Relaxed structures: Zn(0001) on Mo-ended MoC(0001) (tungsten carbide structure)

The metal film is strained to fit the substrate, and the learned potential PET-MAD placed it. DFT then relaxed the substrate's upper half and the film's two nearest planes, with the rest of the film rigid.

The interface (21 C, 21 Mo and 36 Zn atoms), relaxed in r2SCAN+rVV10:
78
Lattice="-7.2649 2.5166 0 -5.8119 -5.0333 0 0 0 27.5853" pbc="T T F"
C -7.264 -4.193 5.5
C -11.623 -1.677 5.5
C -8.717 -1.677 5.5
C -5.811 -1.677 5.5
C -2.905 -1.677 5.5
C -7.264 0.84 5.5
C -4.358 0.84 5.5
Mo -5.812 -5.032 6.581
Mo -10.171 -2.516 6.581
Mo -7.265 -2.516 6.581
Mo -4.359 -2.516 6.581
Mo -8.718 0.001 6.581
Mo -5.812 0.001 6.581
Mo -2.906 0.001 6.581
C -7.265 -4.194 8.069
C -11.624 -1.678 8.069
C -8.718 -1.678 8.069
C -5.812 -1.678 8.069
C -2.906 -1.678 8.069
C -7.265 0.839 8.069
C -4.359 0.839 8.069
Mo -10.175 -2.519 9.428
Mo -7.259 -2.513 9.424
Mo -4.359 -2.512 9.428
Mo -8.714 -0.002 9.428
Mo -5.812 0 9.447
Mo -2.912 0.003 9.424
Mo -7.265 2.51 9.425
C -7.264 -4.194 10.858
C -11.643 -1.681 10.88
C -8.707 -1.693 10.879
C -5.8 -1.663 10.915
C -2.899 -1.66 10.879
C -7.258 0.821 10.916
C -4.378 0.842 10.917
Mo -10.192 -2.465 12.223
Mo -7.23 -2.54 12.207
Mo -4.305 -2.524 12.223
Mo -8.752 -0.043 12.223
Mo -2.9 0.043 12.207
Mo -0.039 -0.019 12.208
Mo -5.813 -0.003 12.338
Zn -7.262 -4.193 14.439
Zn -9.621 -3.519 14.54
Zn -11.945 -2.507 14.531
Zn -5.497 -2.478 14.546
Zn -7.829 -1.539 14.529
Zn -3.461 -0.978 14.527
Zn -10.166 -0.837 14.505
Zn -8.108 0.971 14.538
Zn -5.802 0.005 15.035
Zn -8.219 -3.069 16.91
Zn -10.642 -2.239 16.901
Zn -3.887 -2.235 16.897
Zn -8.709 -0.539 16.893
Zn -5.808 -3.915 16.951
Zn -1.936 -0.551 16.974
Zn -6.307 -1.417 17.095
Zn -4.326 0.292 17.095
Zn -6.791 1.144 17.091
Zn -7.255 -4.187 19.343
Zn -9.677 -3.349 19.343
Zn -12.098 -2.51 19.343
Zn -5.318 -2.51 19.343
Zn -7.739 -1.671 19.343
Zn -10.161 -0.832 19.343
Zn -3.38 -0.832 19.343
Zn -5.802 0.007 19.343
Zn -8.224 0.846 19.343
Zn -5.802 -3.908 21.713
Zn -8.224 -3.069 21.713
Zn -10.645 -2.23 21.713
Zn -3.865 -2.23 21.713
Zn -6.286 -1.391 21.713
Zn -8.708 -0.552 21.713
Zn -1.927 -0.552 21.713
Zn -4.349 0.287 21.713
Zn -6.771 1.125 21.713

The substrate's slab alone (21 C and 21 Mo atoms), relaxed in r2SCAN+rVV10:
42
Lattice="-7.2649 2.5166 0 -5.8119 -5.0333 0 0 0 27.5853" pbc="T T F"
C -7.264 -4.193 5.5
C -11.623 -1.677 5.5
C -8.717 -1.677 5.5
C -5.811 -1.677 5.5
C -2.905 -1.677 5.5
C -7.264 0.84 5.5
C -4.358 0.84 5.5
Mo -5.812 -5.032 6.581
Mo -10.171 -2.516 6.581
Mo -7.265 -2.516 6.581
Mo -4.359 -2.516 6.581
Mo -8.718 0.001 6.581
Mo -5.812 0.001 6.581
Mo -2.906 0.001 6.581
C -7.265 -4.194 8.069
C -11.624 -1.678 8.069
C -8.718 -1.678 8.069
C -5.812 -1.678 8.069
C -2.906 -1.678 8.069
C -7.265 0.839 8.069
C -4.359 0.839 8.069
Mo -10.171 -2.516 9.434
Mo -7.265 -2.516 9.434
Mo -4.359 -2.516 9.434
Mo -8.718 0 9.434
Mo -5.812 0 9.434
Mo -2.906 0 9.434
Mo 0 0 9.434
C -7.266 -4.194 10.896
C -11.624 -1.677 10.896
C -8.719 -1.678 10.896
C -5.812 -1.677 10.896
C -2.907 -1.677 10.896
C -7.266 0.839 10.896
C -4.359 0.839 10.896
Mo -10.171 -2.516 12.217
Mo -7.265 -2.516 12.217
Mo -4.359 -2.516 12.217
Mo -8.718 0.001 12.217
Mo -5.812 0.001 12.217
Mo -2.906 0.001 12.217
Mo 0 0.001 12.217

The strained film alone (36 Zn atoms), relaxed in r2SCAN+rVV10:
36
Lattice="-7.2649 2.5166 0 -5.8119 -5.0333 0 0 0 27.5853" pbc="T T F"
Zn -7.263 -4.14 14.485
Zn -9.685 -3.301 14.485
Zn -12.107 -2.462 14.485
Zn -5.326 -2.462 14.485
Zn -7.748 -1.623 14.485
Zn -10.169 -0.784 14.485
Zn -3.389 -0.784 14.485
Zn -5.81 0.054 14.485
Zn -8.232 0.893 14.485
Zn -5.815 -3.862 16.946
Zn -8.237 -3.023 16.946
Zn -10.658 -2.185 16.946
Zn -3.878 -2.184 16.946
Zn -6.299 -1.346 16.946
Zn -8.721 -0.507 16.946
Zn -1.94 -0.507 16.946
Zn -4.362 0.332 16.946
Zn -6.784 1.171 16.946
Zn -7.262 -4.14 19.296
Zn -9.684 -3.301 19.296
Zn -12.105 -2.462 19.296
Zn -5.325 -2.462 19.296
Zn -7.746 -1.623 19.296
Zn -10.168 -0.784 19.296
Zn -3.387 -0.784 19.296
Zn -5.809 0.055 19.296
Zn -8.231 0.893 19.296
Zn -5.809 -3.86 21.666
Zn -8.231 -3.021 21.666
Zn -10.652 -2.182 21.666
Zn -3.872 -2.182 21.666
Zn -6.293 -1.343 21.666
Zn -8.715 -0.505 21.666
Zn -1.934 -0.505 21.666
Zn -4.356 0.334 21.666
Zn -6.778 1.173 21.666
